Relaxed structures from a DFT study of perovskite BaSnO3; (001) film at -1% biaxial strain

They can include metastable forms, forms that only their symmetry keeps from distorting, and reference structures, such as a clean host or a free molecule. Many lattices were held, and may come from another functional. Learned potentials proposed many of the starting structures, and made any amorphous part.

A crystal, started in the perovskite structure (BaSnO3), relaxed in PBEsol while clamped as a (001) film:
{"group": "P4/mmm", "cell": {"a": 4.081, "c": 4.147}, "sites": [["Ba", "1a", 0, 0, 0], ["O", "1c", 0.5, 0.5, 0], ["O", "2e", 0, 0.5, 0.5], ["Sn", "1d", 0.5, 0.5, 0.5]]}

A crystal, started in the perovskite structure (BaSnO3), relaxed in PBEsol while clamped as a (001) film:
{"group": "I4/mcm", "cell": {"a": 5.772, "c": 8.318}, "sites": [["Ba", "4b", 0, 0.5, 0.25], ["O", "4a", 0, 0, 0.25], ["O", "8h", 0.2284, 0.2716, 0], ["Sn", "4c", 0, 0, 0]]}

A crystal, started in the perovskite structure (BaSnO3), relaxed in r2SCAN+rVV10 while clamped as a (001) film:
{"group": "P4/mmm", "cell": {"a": 4.08, "c": 4.147}, "sites": [["Ba", "1a", 0, 0, 0], ["O", "1c", 0.5, 0.5, 0], ["O", "2e", 0, 0.5, 0.5], ["Sn", "1d", 0.5, 0.5, 0.5]]}

A crystal, started in the perovskite structure (BaSnO3), relaxed in LDA while clamped as a (001) film:
{"group": "I4/mcm", "cell": {"a": 5.72, "c": 8.239}, "sites": [["Ba", "4b", 0, 0.5, 0.25], ["O", "4a", 0, 0, 0.25], ["O", "8h", 0.2304, 0.2696, 0], ["Sn", "4c", 0, 0, 0]]}
